Relaxed surfaces of ZrZn11Al12Au8Pd16 (P-3m1)

Miller indices refer to the conventional cell with roughly a = 8.8 Å, c = 10.8 Å. A slab's termination, or an adsorbate's site, needn't be the most stable one. Unless it was free, the lattice is the bulk crystal's, which may come from another functional.

A (11-20) slab (24 Al, 16 Au, 32 Pd, 22 Zn and 2 Zr atoms), relaxed in r2SCAN with the first 48 atoms held:
96
Lattice="10.7817 0 0 0 15.1441 0 0 0 21.6663" pbc="T T F"
Zr 0 0 6.109
Zn 8.801 5.096 6.11
Zn 0 7.572 6.082
Zn 1.981 10.048 6.11
Zn 7.149 2.588 6.207
Au 9.857 2.665 6.231
Al 3.601 5.055 6.242
Al 7.181 10.09 6.242
Au 0.925 12.479 6.231
Zn 3.633 12.556 6.207
Au 2.809 0.021 6.296
Al 5.391 0 6.314
Al 1.826 2.557 6.275
Al 5.391 7.572 6.29
Al 8.956 12.587 6.275
Au 7.973 15.123 6.296
Pd 4.511 2.568 6.388
Pd 0.996 5.056 6.363
Pd 6.19 5.069 6.356
Pd 2.759 7.515 6.355
Pd 8.023 7.629 6.355
Pd 4.592 10.075 6.356
Pd 9.786 10.088 6.363
Pd 6.271 12.576 6.388
Au 9.8 6.247 8.327
Au 0.981 8.897 8.327
Zn 0 3.786 8.436
Pd 2.79 3.823 8.372
Al 5.391 3.786 8.436
Al 1.855 6.27 8.367
Pd 4.515 6.292 8.404
Zn 7.12 6.29 8.401
Zn 3.662 8.854 8.401
Pd 6.267 8.852 8.404
Al 8.926 8.874 8.367
Pd 7.992 11.321 8.372
Zn 0 11.358 8.436
Al 5.391 11.358 8.436
Au 0.981 1.325 8.545
Zn 3.662 1.282 8.471
Pd 6.267 1.28 8.467
Al 8.926 1.302 8.505
Pd 7.992 3.749 8.5
Pd 2.79 11.395 8.5
Al 1.855 13.842 8.505
Au 9.8 13.819 8.545
Pd 4.515 13.864 8.467
Zn 7.12 13.862 8.471
Pd 8.046 0.071 10.542
Pd 6.29 5.01 10.546
Au 7.982 7.526 10.513
Au 2.8 7.618 10.513
Pd 4.491 10.134 10.546
Pd 2.736 15.073 10.542
Al 5.391 0 10.608
Pd 4.537 2.515 10.558
Al 7.161 2.531 10.609
Pd 9.78 2.498 10.559
Au 0.898 4.9 10.616
Zn 3.633 5.011 10.567
Al 5.391 7.572 10.632
Zn 7.149 10.133 10.567
Au 9.883 10.245 10.616
Pd 1.002 12.646 10.559
Al 3.621 12.613 10.609
Pd 6.244 12.629 10.558
Zn 0 0 10.68
Zn 1.876 2.457 10.734
Al 8.932 4.966 10.666
Zr 0 7.572 10.735
Al 1.849 10.178 10.666
Zn 8.905 12.687 10.734
Pd 6.272 1.293 12.615
Pd 4.542 6.276 12.638
Pd 6.239 8.868 12.638
Pd 4.509 13.851 12.615
Al 8.899 1.289 12.731
Pd 8 3.732 12.671
Pd 2.813 3.828 12.689
Al 5.386 3.795 12.731
Al 5.396 11.349 12.731
Pd 7.968 11.316 12.689
Pd 2.782 11.412 12.671
Al 1.882 13.855 12.731
Zn 3.61 1.237 12.76
Al 1.966 6.257 12.795
Al 8.815 8.887 12.795
Zn 7.171 13.907 12.76
Au 0.891 1.238 12.873
Zn 10.728 3.711 12.892
Zn 7.118 6.294 12.922
Zn 3.664 8.85 12.922
Zn 0.054 11.433 12.892
Au 9.891 13.906 12.873
Au 9.773 6.22 12.978
Au 1.009 8.924 12.978

A (11-20) slab with H added as an adsorbate (24 Al, 16 Au, 1 H, 32 Pd, 22 Zn and 2 Zr atoms), relaxed in r2SCAN with the first 48 atoms held:
97
Lattice="10.7817 0 0 0 15.1441 0 0 0 21.6663" pbc="T T F"
Zr 0 0 6.109
Zn 8.801 5.096 6.11
Zn 0 7.572 6.082
Zn 1.981 10.048 6.11
Zn 7.149 2.588 6.207
Au 9.857 2.665 6.231
Al 3.601 5.055 6.242
Al 7.181 10.09 6.242
Au 0.925 12.479 6.231
Zn 3.633 12.556 6.207
Au 2.809 0.021 6.296
Al 5.391 0 6.314
Al 1.826 2.557 6.275
Al 5.391 7.572 6.29
Al 8.956 12.587 6.275
Au 7.973 15.123 6.296
Pd 4.511 2.568 6.388
Pd 0.996 5.056 6.363
Pd 6.19 5.069 6.356
Pd 2.759 7.515 6.355
Pd 8.023 7.629 6.355
Pd 4.592 10.075 6.356
Pd 9.786 10.088 6.363
Pd 6.271 12.576 6.388
Au 9.8 6.247 8.327
Au 0.981 8.897 8.327
Zn 0 3.786 8.436
Pd 2.79 3.823 8.372
Al 5.391 3.786 8.436
Al 1.855 6.27 8.367
Pd 4.515 6.292 8.404
Zn 7.12 6.29 8.401
Zn 3.662 8.854 8.401
Pd 6.267 8.852 8.404
Al 8.926 8.874 8.367
Pd 7.992 11.321 8.372
Zn 0 11.358 8.436
Al 5.391 11.358 8.436
Au 0.981 1.325 8.545
Zn 3.662 1.282 8.471
Pd 6.267 1.28 8.467
Al 8.926 1.302 8.505
Pd 7.992 3.749 8.5
Pd 2.79 11.395 8.5
Al 1.855 13.842 8.505
Au 9.8 13.819 8.545
Pd 4.515 13.864 8.467
Zn 7.12 13.862 8.471
Pd 8.033 0.066 10.548
Pd 6.298 5.018 10.543
Au 7.989 7.54 10.503
Au 2.795 7.606 10.506
Pd 4.485 10.131 10.543
Pd 2.751 15.073 10.548
Al 5.391 0 10.569
Pd 4.545 2.499 10.57
Al 7.153 2.524 10.623
Pd 9.782 2.504 10.552
Au 0.913 4.914 10.605
Zn 3.647 5.004 10.562
Al 5.392 7.573 10.621
Zn 7.137 10.14 10.562
Au 9.869 10.236 10.613
Pd 0.988 12.643 10.556
Al 3.625 12.62 10.622
Pd 6.237 12.644 10.565
Zn 0.001 0.002 10.668
Zn 1.873 2.463 10.734
Al 8.933 4.97 10.671
Zr 0.001 7.574 10.741
Al 1.851 10.176 10.672
Zn 8.894 12.686 10.732
Pd 4.547 6.282 12.63
Pd 6.234 8.862 12.63
Pd 6.202 1.247 12.661
Al 8.897 1.294 12.715
Pd 7.988 3.715 12.669
Al 5.382 3.802 12.715
Pd 2.8 3.852 12.688
Al 5.405 11.348 12.709
Pd 7.978 11.302 12.686
Pd 2.799 11.429 12.67
Al 1.871 13.855 12.718
Pd 4.527 13.929 12.657
Zn 3.547 1.284 12.755
Al 1.969 6.275 12.803
Al 8.811 8.876 12.802
Zn 7.206 13.857 12.786
Au 0.863 1.24 12.872
Zn 10.723 3.721 12.881
Zn 7.127 6.294 12.908
Zn 3.654 8.852 12.907
Zn 0.062 11.438 12.882
Au 9.888 13.913 12.864
Au 9.786 6.227 12.99
Au 0.995 8.93 12.99
H 5.811 14.871 13.641

A (11-20) slab with H added as an adsorbate (24 Al, 16 Au, 1 H, 32 Pd, 22 Zn and 2 Zr atoms), relaxed in r2SCAN with the first 48 atoms held:
97
Lattice="10.7817 0 0 0 15.1441 0 0 0 21.6663" pbc="T T F"
Au 9.82 6.241 6.241
Zn 7.136 6.286 6.209
Au 0.961 8.903 6.241
Zn 3.646 8.858 6.209
Zn 10.769 3.748 6.266
Al 1.931 6.232 6.327
Al 8.851 8.912 6.327
Zn 0.013 11.396 6.266
Zn 3.642 1.243 6.362
Au 0.927 1.276 6.409
Al 8.926 1.291 6.423
Pd 2.821 3.804 6.446
Al 5.409 3.803 6.372
Al 5.373 11.341 6.372
Pd 7.961 11.34 6.446
Al 1.856 13.853 6.423
Zn 7.14 13.901 6.362
Au 9.854 13.868 6.409
Pd 6.293 1.306 6.512
Pd 8.033 3.751 6.492
Pd 4.542 6.286 6.482
Pd 6.239 8.858 6.482
Pd 2.749 11.393 6.492
Pd 4.489 13.838 6.512
Zn 0 0 8.545
Al 5.391 0 8.545
Pd 7.992 0.074 8.545
Zn 1.991 2.524 8.545
Pd 4.59 2.524 8.545
Al 7.188 2.524 8.545
Pd 9.8 2.524 8.545
Au 0.981 4.923 8.545
Zn 3.662 5.008 8.545
Pd 6.267 5.012 8.545
Al 8.926 4.968 8.545
Zr 0 7.572 8.545
Au 2.818 7.572 8.545
Al 5.391 7.572 8.545
Au 7.963 7.572 8.545
Pd 4.515 10.132 8.545
Zn 7.12 10.136 8.545
Al 1.855 10.176 8.545
Au 9.8 10.222 8.545
Pd 0.982 12.62 8.545
Al 3.594 12.62 8.545
Pd 6.191 12.62 8.545
Zn 8.79 12.62 8.545
Pd 2.79 15.07 8.545
Au 0.916 1.249 10.615
Zn 3.646 1.28 10.639
Pd 6.289 1.278 10.634
Pd 8.041 3.758 10.606
Pd 4.524 6.287 10.641
Pd 2.734 11.384 10.608
Pd 4.49 13.868 10.637
Zn 7.141 13.866 10.64
Au 9.874 13.893 10.617
Zn 0.003 3.765 10.723
Pd 2.762 3.792 10.727
Al 5.415 3.796 10.709
Zn 3.637 8.849 10.729
Pd 6.28 8.856 10.653
Al 8.907 8.87 10.734
Pd 8.024 11.342 10.739
Al 5.361 11.359 10.704
Zn 10.758 11.375 10.742
Al 8.947 1.314 10.752
Al 1.876 6.276 10.768
Zn 7.173 6.305 10.756
Al 1.835 13.821 10.766
Au 9.896 6.283 10.935
Au 0.897 8.898 10.899
Pd 4.531 2.563 12.722
Pd 6.241 12.601 12.72
Al 5.4 0.014 12.807
Al 1.842 2.542 12.848
Pd 1.055 5.035 12.779
Pd 6.201 5.081 12.767
Pd 2.808 7.494 12.776
Al 5.402 7.572 12.797
Pd 8.01 7.694 12.829
Pd 4.578 10.073 12.76
Al 7.101 10.142 12.839
Pd 9.675 10.065 12.826
Au 2.828 0.05 12.861
Zn 7.168 2.597 12.914
Al 3.634 5.037 12.854
Zn 3.599 12.543 12.918
Al 8.941 12.6 12.852
Au 7.974 15.098 12.861
Au 9.896 2.667 12.972
Zn 8.79 5.07 13.022
Au 0.874 12.422 12.991
Zn 1.998 10.032 13.051
Zr 0.014 15.128 13.107
Zn 0.183 7.518 13.158
H 9.424 8.491 13.728

A (11-20) slab with H added as an adsorbate (24 Al, 16 Au, 1 H, 32 Pd, 22 Zn and 2 Zr atoms), relaxed in r2SCAN with the first 48 atoms held:
97
Lattice="10.7817 0 0 0 15.1441 0 0 0 21.6663" pbc="T T F"
Au 9.82 6.241 6.241
Zn 7.136 6.286 6.209
Au 0.961 8.903 6.241
Zn 3.646 8.858 6.209
Zn 10.769 3.748 6.266
Al 1.931 6.232 6.327
Al 8.851 8.912 6.327
Zn 0.013 11.396 6.266
Zn 3.642 1.243 6.362
Au 0.927 1.276 6.409
Al 8.926 1.291 6.423
Pd 2.821 3.804 6.446
Al 5.409 3.803 6.372
Al 5.373 11.341 6.372
Pd 7.961 11.34 6.446
Al 1.856 13.853 6.423
Zn 7.14 13.901 6.362
Au 9.854 13.868 6.409
Pd 6.293 1.306 6.512
Pd 8.033 3.751 6.492
Pd 4.542 6.286 6.482
Pd 6.239 8.858 6.482
Pd 2.749 11.393 6.492
Pd 4.489 13.838 6.512
Zn 0 0 8.545
Al 5.391 0 8.545
Pd 7.992 0.074 8.545
Zn 1.991 2.524 8.545
Pd 4.59 2.524 8.545
Al 7.188 2.524 8.545
Pd 9.8 2.524 8.545
Au 0.981 4.923 8.545
Zn 3.662 5.008 8.545
Pd 6.267 5.012 8.545
Al 8.926 4.968 8.545
Zr 0 7.572 8.545
Au 2.818 7.572 8.545
Al 5.391 7.572 8.545
Au 7.963 7.572 8.545
Pd 4.515 10.132 8.545
Zn 7.12 10.136 8.545
Al 1.855 10.176 8.545
Au 9.8 10.222 8.545
Pd 0.982 12.62 8.545
Al 3.594 12.62 8.545
Pd 6.191 12.62 8.545
Zn 8.79 12.62 8.545
Pd 2.79 15.07 8.545
Au 0.922 1.245 10.621
Zn 3.653 1.289 10.642
Pd 6.292 1.287 10.635
Pd 8.044 3.763 10.622
Pd 2.742 11.386 10.612
Pd 4.492 13.87 10.635
Zn 7.138 13.87 10.638
Au 9.87 13.893 10.62
Al 8.944 1.306 10.749
Zn 0.011 3.744 10.717
Pd 2.756 3.798 10.731
Al 5.42 3.811 10.731
Pd 4.519 6.278 10.656
Zn 7.136 6.285 10.712
Pd 6.266 8.841 10.656
Zn 3.619 8.851 10.741
Pd 8.022 11.342 10.722
Al 5.377 11.355 10.704
Zn 10.76 11.378 10.725
Al 1.848 6.275 10.774
Al 8.902 8.835 10.801
Al 1.839 13.826 10.766
Au 9.844 6.224 10.87
Au 0.898 8.897 10.899
Pd 4.539 2.586 12.73
Pd 6.262 12.589 12.718
Al 5.407 0.01 12.802
Pd 0.992 5.038 12.784
Pd 6.202 5.161 12.835
Pd 2.729 7.502 12.788
Al 5.301 7.616 12.778
Pd 7.9 7.607 12.837
Pd 4.577 10.096 12.761
Pd 9.732 10.064 12.795
Al 8.945 12.578 12.849
Au 2.837 0.076 12.861
Al 1.843 2.556 12.861
Zn 7.169 2.609 12.904
Al 3.6 5.048 12.857
Al 7.156 10.106 12.857
Zn 3.611 12.57 12.908
Au 7.979 15.09 12.862
Au 9.897 2.638 12.965
Au 0.884 12.428 12.969
Zn 8.894 5.044 13.055
Zn 10.743 7.55 13.103
Zn 1.979 10.041 13.056
Zr 0.024 15.117 13.113
H 7.52 6.055 13.788

A (11-20) slab with H added as an adsorbate (24 Al, 16 Au, 1 H, 32 Pd, 22 Zn and 2 Zr atoms), relaxed in r2SCAN with the first 48 atoms held:
97
Lattice="10.7817 0 0 0 15.1441 0 0 0 21.6663" pbc="T T F"
Au 9.82 6.241 6.241
Zn 7.136 6.286 6.209
Au 0.961 8.903 6.241
Zn 3.646 8.858 6.209
Zn 10.769 3.748 6.266
Al 1.931 6.232 6.327
Al 8.851 8.912 6.327
Zn 0.013 11.396 6.266
Zn 3.642 1.243 6.362
Au 0.927 1.276 6.409
Al 8.926 1.291 6.423
Pd 2.821 3.804 6.446
Al 5.409 3.803 6.372
Al 5.373 11.341 6.372
Pd 7.961 11.34 6.446
Al 1.856 13.853 6.423
Zn 7.14 13.901 6.362
Au 9.854 13.868 6.409
Pd 6.293 1.306 6.512
Pd 8.033 3.751 6.492
Pd 4.542 6.286 6.482
Pd 6.239 8.858 6.482
Pd 2.749 11.393 6.492
Pd 4.489 13.838 6.512
Zn 0 0 8.545
Al 5.391 0 8.545
Pd 7.992 0.074 8.545
Zn 1.991 2.524 8.545
Pd 4.59 2.524 8.545
Al 7.188 2.524 8.545
Pd 9.8 2.524 8.545
Au 0.981 4.923 8.545
Zn 3.662 5.008 8.545
Pd 6.267 5.012 8.545
Al 8.926 4.968 8.545
Zr 0 7.572 8.545
Au 2.818 7.572 8.545
Al 5.391 7.572 8.545
Au 7.963 7.572 8.545
Pd 4.515 10.132 8.545
Zn 7.12 10.136 8.545
Al 1.855 10.176 8.545
Au 9.8 10.222 8.545
Pd 0.982 12.62 8.545
Al 3.594 12.62 8.545
Pd 6.191 12.62 8.545
Zn 8.79 12.62 8.545
Pd 2.79 15.07 8.545
Au 0.925 1.256 10.628
Zn 3.651 1.286 10.63
Pd 6.297 1.278 10.635
Pd 8.048 3.76 10.609
Pd 4.516 6.285 10.642
Pd 6.266 8.859 10.642
Pd 2.734 11.384 10.609
Pd 4.485 13.866 10.635
Zn 7.13 13.858 10.63
Au 9.857 13.888 10.628
Zn 0.025 3.769 10.709
Pd 2.769 3.805 10.715
Al 5.417 3.797 10.703
Zn 7.148 6.295 10.737
Zn 3.634 8.849 10.737
Al 5.365 11.347 10.703
Pd 8.012 11.339 10.715
Zn 10.756 11.375 10.709
Al 8.963 1.31 10.763
Al 1.864 6.287 10.777
Al 8.917 8.857 10.777
Al 1.819 13.834 10.763
Au 9.874 6.256 10.907
Au 0.908 8.888 10.907
Pd 4.53 2.564 12.713
Pd 6.251 12.58 12.713
Al 5.391 0 12.798
Au 2.797 0.075 12.831
Pd 1.031 5.06 12.784
Pd 6.186 5.074 12.759
Pd 2.778 7.511 12.783
Al 5.391 7.572 12.797
Pd 8.004 7.634 12.783
Pd 4.596 10.07 12.759
Pd 9.751 10.084 12.784
Au 7.985 15.069 12.831
Al 1.851 2.581 12.852
Zn 7.172 2.593 12.901
Au 9.914 2.686 12.924
Al 3.615 5.051 12.862
Al 7.166 10.093 12.862
Au 0.868 12.458 12.924
Zn 3.61 12.551 12.901
Al 8.931 12.563 12.852
Zn 8.789 5.086 13.051
Zn 0 7.572 13.145
Zn 1.993 10.059 13.051
Zr 0 0 13.377
H 0 0 15.224

A (11-20) slab with N added as an adsorbate (24 Al, 16 Au, 1 N, 32 Pd, 22 Zn and 2 Zr atoms), relaxed in r2SCAN with the first 48 atoms held:
97
Lattice="10.7817 0 0 0 15.1441 0 0 0 21.6663" pbc="T T F"
Au 9.82 6.241 6.241
Zn 7.136 6.286 6.209
Au 0.961 8.903 6.241
Zn 3.646 8.858 6.209
Zn 10.769 3.748 6.266
Al 1.931 6.232 6.327
Al 8.851 8.912 6.327
Zn 0.013 11.396 6.266
Zn 3.642 1.243 6.362
Au 0.927 1.276 6.409
Al 8.926 1.291 6.423
Pd 2.821 3.804 6.446
Al 5.409 3.803 6.372
Al 5.373 11.341 6.372
Pd 7.961 11.34 6.446
Al 1.856 13.853 6.423
Zn 7.14 13.901 6.362
Au 9.854 13.868 6.409
Pd 6.293 1.306 6.512
Pd 8.033 3.751 6.492
Pd 4.542 6.286 6.482
Pd 6.239 8.858 6.482
Pd 2.749 11.393 6.492
Pd 4.489 13.838 6.512
Zn 0 0 8.545
Al 5.391 0 8.545
Pd 7.992 0.074 8.545
Zn 1.991 2.524 8.545
Pd 4.59 2.524 8.545
Al 7.188 2.524 8.545
Pd 9.8 2.524 8.545
Au 0.981 4.923 8.545
Zn 3.662 5.008 8.545
Pd 6.267 5.012 8.545
Al 8.926 4.968 8.545
Zr 0 7.572 8.545
Au 2.818 7.572 8.545
Al 5.391 7.572 8.545
Au 7.963 7.572 8.545
Pd 4.515 10.132 8.545
Zn 7.12 10.136 8.545
Al 1.855 10.176 8.545
Au 9.8 10.222 8.545
Pd 0.982 12.62 8.545
Al 3.594 12.62 8.545
Pd 6.191 12.62 8.545
Zn 8.79 12.62 8.545
Pd 2.79 15.07 8.545
Au 0.954 1.246 10.642
Zn 3.653 1.268 10.644
Pd 6.291 1.29 10.628
Pd 4.495 6.278 10.642
Pd 6.257 8.866 10.646
Pd 2.735 11.384 10.617
Pd 4.511 13.831 10.612
Zn 7.131 13.865 10.615
Au 9.854 13.871 10.609
Al 8.979 1.319 10.729
Al 5.387 3.808 10.706
Pd 8.042 3.757 10.651
Zn 7.13 6.307 10.745
Zn 3.629 8.855 10.731
Al 5.377 11.344 10.709
Pd 8.019 11.353 10.713
Zn 10.779 11.378 10.725
Al 1.816 13.824 10.73
Zn 0.009 3.739 10.76
Pd 2.714 3.79 10.755
Al 1.87 6.299 10.762
Al 8.92 8.883 10.772
Au 9.853 6.25 10.864
Au 0.901 8.881 10.915
Pd 4.47 2.558 12.729
Pd 6.279 12.607 12.716
Al 5.443 0.024 12.791
Pd 1.015 5.131 12.758
Pd 6.14 5.103 12.778
Pd 2.773 7.542 12.788
Al 5.369 7.582 12.803
Pd 7.963 7.712 12.782
Pd 4.589 10.064 12.767
Pd 9.761 10.121 12.795
Au 2.906 15.036 12.798
Au 8.024 15.083 12.782
Zn 7.016 2.583 12.912
Al 3.585 5.072 12.877
Al 7.162 10.15 12.865
Au 0.889 12.509 12.944
Zn 3.641 12.487 12.928
Al 8.955 12.59 12.852
Al 1.933 2.588 12.951
Au 9.553 2.902 12.98
Zn 1.971 10.076 13.048
Zn 8.726 5.297 13.094
Zn 10.727 7.596 13.128
Zr 0.055 0.21 13.244
N 0.515 1.946 13.93

A (11-20) slab with N added as an adsorbate (24 Al, 16 Au, 1 N, 32 Pd, 22 Zn and 2 Zr atoms), relaxed in r2SCAN with the first 48 atoms held:
97
Lattice="10.7817 0 0 0 15.1441 0 0 0 21.6663" pbc="T T F"
Au 9.82 6.241 6.241
Zn 7.136 6.286 6.209
Au 0.961 8.903 6.241
Zn 3.646 8.858 6.209
Zn 10.769 3.748 6.266
Al 1.931 6.232 6.327
Al 8.851 8.912 6.327
Zn 0.013 11.396 6.266
Zn 3.642 1.243 6.362
Au 0.927 1.276 6.409
Al 8.926 1.291 6.423
Pd 2.821 3.804 6.446
Al 5.409 3.803 6.372
Al 5.373 11.341 6.372
Pd 7.961 11.34 6.446
Al 1.856 13.853 6.423
Zn 7.14 13.901 6.362
Au 9.854 13.868 6.409
Pd 6.293 1.306 6.512
Pd 8.033 3.751 6.492
Pd 4.542 6.286 6.482
Pd 6.239 8.858 6.482
Pd 2.749 11.393 6.492
Pd 4.489 13.838 6.512
Zn 0 0 8.545
Al 5.391 0 8.545
Pd 7.992 0.074 8.545
Zn 1.991 2.524 8.545
Pd 4.59 2.524 8.545
Al 7.188 2.524 8.545
Pd 9.8 2.524 8.545
Au 0.981 4.923 8.545
Zn 3.662 5.008 8.545
Pd 6.267 5.012 8.545
Al 8.926 4.968 8.545
Zr 0 7.572 8.545
Au 2.818 7.572 8.545
Al 5.391 7.572 8.545
Au 7.963 7.572 8.545
Pd 4.515 10.132 8.545
Zn 7.12 10.136 8.545
Al 1.855 10.176 8.545
Au 9.8 10.222 8.545
Pd 0.982 12.62 8.545
Al 3.594 12.62 8.545
Pd 6.191 12.62 8.545
Zn 8.79 12.62 8.545
Pd 2.79 15.07 8.545
Au 0.955 1.246 10.606
Pd 6.278 1.28 10.627
Pd 8.031 3.755 10.607
Pd 4.497 6.311 10.64
Pd 6.224 8.872 10.642
Pd 2.741 11.405 10.596
Pd 4.489 13.879 10.62
Au 9.856 13.875 10.615
Zn 3.639 1.278 10.722
Al 8.961 1.312 10.727
Zn 0.002 3.747 10.732
Pd 2.74 3.808 10.735
Al 5.398 3.825 10.684
Zn 7.124 6.301 10.709
Zn 3.592 8.867 10.735
Al 5.35 11.359 10.689
Pd 7.974 11.354 10.733
Zn 7.132 13.884 10.654
Al 1.847 6.298 10.767
Al 8.879 8.854 10.757
Zn 10.754 11.406 10.785
Al 1.863 13.829 10.845
Au 9.848 6.238 10.871
Au 0.881 8.931 10.889
Pd 6.179 12.602 12.718
Al 5.49 0.024 12.796
Pd 4.603 2.715 12.756
Pd 0.99 5.09 12.782
Pd 6.191 5.125 12.754
Pd 2.744 7.51 12.775
Al 5.343 7.612 12.802
Pd 7.943 7.606 12.768
Pd 9.616 9.953 12.838
Pd 4.52 10.122 12.755
Au 8.054 0.028 12.851
Al 1.762 2.654 12.894
Zn 7.177 2.65 12.93
Al 3.598 5.083 12.867
Al 7.089 10.084 12.871
Zn 3.534 12.629 12.88
Al 8.771 12.617 12.883
N 1.849 13.817 12.85
Au 9.866 2.633 12.959
Zn 8.796 5.084 13.043
Zr 0.234 15.005 13.05
Zn 10.708 7.548 13.126
Zn 1.955 9.991 13.107
Au 3.091 0.551 13.345
Au 0.416 12.07 13.343

A (11-20) slab (24 Al, 16 Au, 32 Pd, 22 Zn and 2 Zr atoms), relaxed in r2SCAN with the first 48 atoms held:
96
Lattice="10.7817 0 0 0 15.1441 0 0 0 21.6663" pbc="T T F"
Au 9.82 6.241 6.241
Zn 7.136 6.286 6.209
Au 0.961 8.903 6.241
Zn 3.646 8.858 6.209
Zn 10.769 3.748 6.266
Al 1.931 6.232 6.327
Al 8.851 8.912 6.327
Zn 0.013 11.396 6.266
Zn 3.642 1.243 6.362
Au 0.927 1.276 6.409
Al 8.926 1.291 6.423
Pd 2.821 3.804 6.446
Al 5.409 3.803 6.372
Al 5.373 11.341 6.372
Pd 7.961 11.34 6.446
Al 1.856 13.853 6.423
Zn 7.14 13.901 6.362
Au 9.854 13.868 6.409
Pd 6.293 1.306 6.512
Pd 8.033 3.751 6.492
Pd 4.542 6.286 6.482
Pd 6.239 8.858 6.482
Pd 2.749 11.393 6.492
Pd 4.489 13.838 6.512
Zn 0 0 8.545
Al 5.391 0 8.545
Pd 7.992 0.074 8.545
Zn 1.991 2.524 8.545
Pd 4.59 2.524 8.545
Al 7.188 2.524 8.545
Pd 9.8 2.524 8.545
Au 0.981 4.923 8.545
Zn 3.662 5.008 8.545
Pd 6.267 5.012 8.545
Al 8.926 4.968 8.545
Zr 0 7.572 8.545
Au 2.818 7.572 8.545
Al 5.391 7.572 8.545
Au 7.963 7.572 8.545
Pd 4.515 10.132 8.545
Zn 7.12 10.136 8.545
Al 1.855 10.176 8.545
Au 9.8 10.222 8.545
Pd 0.982 12.62 8.545
Al 3.594 12.62 8.545
Pd 6.191 12.62 8.545
Zn 8.79 12.62 8.545
Pd 2.79 15.07 8.545
Au 0.916 1.25 10.618
Zn 3.644 1.275 10.643
Pd 6.289 1.281 10.637
Pd 8.043 3.762 10.612
Pd 4.514 6.286 10.641
Pd 6.265 8.857 10.642
Pd 2.739 11.385 10.613
Pd 4.492 13.861 10.634
Zn 7.136 13.865 10.64
Au 9.862 13.895 10.616
Zn 0.012 3.762 10.722
Pd 2.762 3.8 10.726
Al 5.409 3.794 10.709
Zn 7.146 6.299 10.742
Zn 3.632 8.847 10.74
Al 5.373 11.347 10.707
Pd 8.019 11.345 10.726
Zn 10.772 11.387 10.727
Al 8.944 1.317 10.756
Al 1.862 6.281 10.78
Al 8.918 8.864 10.781
Al 1.834 13.828 10.754
Au 9.873 6.255 10.907
Au 0.906 8.892 10.904
Pd 4.517 2.563 12.722
Pd 6.259 12.578 12.722
Al 5.384 0 12.801
Al 1.834 2.556 12.849
Pd 1.026 5.052 12.792
Pd 6.179 5.077 12.764
Pd 2.771 7.508 12.788
Al 5.389 7.573 12.795
Pd 8.006 7.64 12.788
Pd 4.595 10.067 12.764
Pd 9.756 10.096 12.791
Al 8.944 12.589 12.85
Au 2.809 0.043 12.865
Zn 7.158 2.601 12.916
Al 3.611 5.051 12.862
Al 7.168 10.097 12.859
Zn 3.621 12.543 12.917
Au 7.956 15.093 12.86
Au 9.885 2.691 12.967
Au 0.896 12.467 12.979
Zr 10.773 0.006 13.102
Zn 8.783 5.098 13.057
Zn 10.78 7.573 13.141
Zn 1.991 10.053 13.052
